Relaxed structures: FrRuF6

Films of FrRuF6 with (11-20) faces were cut to different thicknesses. Each has the bulk's composition, and bare surfaces. Indices refer to the conventional cell of the ordered crystal (R-3m). The in-plane lattice was held at the bulk's, and all atoms relaxed.

FrRuF6 (R-3m), spin-polarized, relaxed in r2SCAN+D3(BJ):
{"group": "R-3m", "cell": {"a": 8.057, "c": 8.083}, "sites": [["F", "18h", 0.1085, 0.2169, 0.6354], ["Fr", "3a", 0, 0, 0], ["Ru", "3b", 0, 0, 0.5]]}

The (11-20) surface of FrRuF6 (R-3m), 4.1 Å film, spin-polarized, relaxed in HSE06:
8
Lattice="5.5177 0.0405 0 -1.3529 7.2035 0 0 0 15.6239" pbc="T T F"
F 3.848 0.775 6.518
F 0.316 6.469 6.518
Ru 2.759 0.02 7.812
F 1.754 1.596 7.812
Fr -0.676 3.602 7.812
F 2.411 5.648 7.812
F 3.848 0.775 9.106
F 0.316 6.469 9.106

The (11-20) surface of FrRuF6 (R-3m), 4.1 Å film, spin-polarized, relaxed in PBEsol:
8
Lattice="5.4241 0.0014 0 -1.3797 7.033 0 0 0 15.6239" pbc="T T F"
F 3.822 0.74 6.508
F 0.222 6.295 6.508
Ru 2.712 0.001 7.812
F 1.732 1.607 7.812
Fr -0.69 3.517 7.812
F 2.312 5.428 7.812
F 3.822 0.74 9.116
F 0.222 6.295 9.116

The (11-20) surface of FrRuF6 (R-3m), 4.1 Å film, spin-polarized, relaxed in r2SCAN:
8
Lattice="5.4145 0.0182 0 -1.3554 7.0418 0 0 0 15.6239" pbc="T T F"
F 3.859 0.68 6.509
F 0.2 6.38 6.509
Ru 2.707 0.009 7.812
F 1.822 1.67 7.812
Fr -0.678 3.521 7.812
F 2.237 5.39 7.812
F 3.859 0.68 9.115
F 0.2 6.38 9.115

The (11-20) surface of FrRuF6 (R-3m), 4.1 Å film, spin-polarized, relaxed in r2SCAN+D3(BJ):
8
Lattice="5.3758 0.0186 0 -1.345 6.9922 0 0 0 15.6239" pbc="T T F"
F 3.85 0.664 6.509
F 0.181 6.347 6.509
Ru 2.688 0.009 7.812
F 1.825 1.684 7.812
Fr -0.673 3.496 7.812
F 2.206 5.327 7.812
F 3.85 0.664 9.115
F 0.181 6.347 9.115

The (11-20) surface of FrRuF6 (R-3m), 8.1 Å film, spin-polarized, relaxed in HSE06:
16
Lattice="5.5177 0.0405 0 -1.3529 7.2035 0 0 0 19.6964" pbc="T T F"
F 3.917 0.66 6.452
F 0.248 6.584 6.452
Ru 2.759 0.02 7.73
F 1.915 1.679 7.743
F 2.25 5.565 7.743
Fr -0.676 3.602 7.941
F 3.925 0.642 9.05
F 0.24 6.602 9.05
F 0.916 3 10.646
F 3.249 4.244 10.646
Fr 0 0 11.755
F 2.927 1.963 11.954
Ru 2.082 3.622 11.966
F 1.238 5.28 11.954
F 0.924 2.982 13.244
F 3.24 4.262 13.244

The (11-20) surface of FrRuF6 (R-3m), 8.1 Å film, spin-polarized, relaxed in PBEsol:
16
Lattice="5.4241 0.0014 0 -1.3797 7.033 0 0 0 19.6964" pbc="T T F"
F 3.893 0.623 6.481
F 0.152 6.412 6.481
Ru 2.712 0.001 7.768
F 1.894 1.688 7.778
F 2.15 5.346 7.778
Fr -0.69 3.517 7.952
F 3.897 0.607 9.097
F 0.148 6.428 9.097
F 0.838 2.911 10.6
F 3.207 4.123 10.6
Fr 0 0 11.744
F 2.84 1.83 11.918
Ru 2.022 3.517 11.928
F 1.204 5.205 11.918
F 0.841 2.895 13.215
F 3.203 4.139 13.215

The (11-20) surface of FrRuF6 (R-3m), 8.1 Å film, spin-polarized, relaxed in r2SCAN:
16
Lattice="5.4145 0.0182 0 -1.3554 7.0418 0 0 0 19.6964" pbc="T T F"
F 3.893 0.618 6.507
F 0.166 6.442 6.507
Ru 2.707 0.009 7.797
F 1.903 1.704 7.805
F 2.156 5.356 7.805
Fr -0.678 3.521 7.902
F 3.895 0.607 9.123
F 0.164 6.453 9.123
F 0.841 2.932 10.574
F 3.218 4.128 10.574
Fr 0 0 11.795
F 2.834 1.835 11.892
Ru 2.03 3.53 11.9
F 1.226 5.225 11.892
F 0.844 2.921 13.19
F 3.215 4.139 13.19

The (11-20) surface of FrRuF6 (R-3m), 8.1 Å film, spin-polarized, relaxed in r2SCAN+D3(BJ):
16
Lattice="5.3758 0.0186 0 -1.345 6.9922 0 0 0 19.6964" pbc="T T F"
F 3.875 0.615 6.537
F 0.156 6.395 6.537
Ru 2.688 0.009 7.828
F 1.887 1.704 7.834
F 2.144 5.307 7.834
Fr -0.673 3.496 7.878
F 3.877 0.607 9.152
F 0.153 6.404 9.152
F 0.826 2.908 10.544
F 3.205 4.103 10.544
Fr 0 0 11.819
F 2.816 1.811 11.863
Ru 2.015 3.505 11.868
F 1.215 5.2 11.863
F 0.829 2.899 13.16
F 3.202 4.111 13.16

The (11-20) surface of FrRuF6 (R-3m), 12.2 Å film, spin-polarized, relaxed in HSE06:
24
Lattice="5.5177 0.0405 0 -1.3529 7.2035 0 0 0 23.769" pbc="T T F"
F 3.929 0.634 6.504
F 0.235 6.61 6.504
Ru 2.759 0.02 7.786
F 1.946 1.694 7.786
F 2.219 5.55 7.786
Fr -0.676 3.602 7.873
F 3.936 0.618 9.104
F 0.229 6.625 9.104
F 0.883 3.067 10.582
F 3.282 4.177 10.582
Fr 0 0 11.885
F 2.85 1.937 11.885
Ru 2.082 3.622 11.885
F 1.315 5.307 11.885
F 0.883 3.067 13.187
F 3.282 4.177 13.187
F 3.936 0.618 14.665
F 0.229 6.625 14.665
Fr -0.676 3.602 15.896
Ru 2.759 0.02 15.983
F 1.946 1.694 15.983
F 2.219 5.55 15.983
F 3.929 0.634 17.265
F 0.235 6.61 17.265

The (11-20) surface of FrRuF6 (R-3m), 12.2 Å film, spin-polarized, relaxed in PBEsol:
24
Lattice="5.4241 0.0014 0 -1.3797 7.033 0 0 0 23.769" pbc="T T F"
F 3.89 0.62 6.507
F 0.154 6.415 6.507
Ru 2.712 0.001 7.802
F 1.897 1.691 7.805
F 2.147 5.343 7.805
Fr -0.69 3.517 7.902
F 3.898 0.606 9.127
F 0.147 6.428 9.127
F 0.817 2.948 10.573
F 3.227 4.086 10.573
Fr 0 0 11.885
F 2.787 1.814 11.885
Ru 2.022 3.517 11.885
F 1.258 5.22 11.885
F 0.817 2.948 13.196
F 3.227 4.086 13.196
F 3.898 0.606 14.642
F 0.147 6.428 14.642
Fr -0.69 3.517 15.867
Ru 2.712 0.001 15.967
F 1.897 1.691 15.964
F 2.147 5.343 15.964
F 3.89 0.62 17.262
F 0.154 6.415 17.262

The (11-20) surface of FrRuF6 (R-3m), 12.2 Å film, spin-polarized, relaxed in r2SCAN:
24
Lattice="5.4145 0.0182 0 -1.3554 7.0418 0 0 0 23.769" pbc="T T F"
F 3.894 0.618 6.525
F 0.165 6.442 6.525
Ru 2.707 0.009 7.817
F 1.907 1.705 7.823
F 2.152 5.355 7.823
Fr -0.678 3.521 7.874
F 3.899 0.608 9.139
F 0.161 6.452 9.139
F 0.825 2.961 10.574
F 3.234 4.099 10.574
Fr 0 0 11.885
F 2.79 1.827 11.885
Ru 2.03 3.53 11.885
F 1.269 5.233 11.885
F 0.825 2.961 13.195
F 3.234 4.099 13.195
F 3.899 0.608 14.63
F 0.161 6.452 14.63
F 1.907 1.705 15.946
Fr -0.678 3.521 15.895
F 2.152 5.355 15.946
Ru 2.707 0.009 15.952
F 3.894 0.618 17.244
F 0.165 6.442 17.244

The (11-20) surface of FrRuF6 (R-3m), 12.2 Å film, spin-polarized, relaxed in r2SCAN+D3(BJ):
24
Lattice="5.3758 0.0186 0 -1.345 6.9922 0 0 0 23.769" pbc="T T F"
F 3.874 0.615 6.55
F 0.157 6.396 6.55
Ru 2.688 0.009 7.845
F 1.889 1.706 7.85
F 2.142 5.305 7.85
Fr -0.673 3.496 7.87
F 3.876 0.607 9.166
F 0.154 6.404 9.166
F 0.809 2.94 10.574
F 3.221 4.07 10.574
Fr 0 0 11.885
F 2.776 1.8 11.885
Ru 2.015 3.505 11.885
F 1.255 5.211 11.885
F 0.809 2.94 13.195
F 3.221 4.07 13.195
F 3.876 0.607 14.603
F 0.154 6.404 14.603
Ru 2.688 0.009 15.924
F 1.889 1.706 15.919
Fr -0.673 3.496 15.899
F 2.142 5.305 15.919
F 3.874 0.615 17.219
F 0.157 6.396 17.219
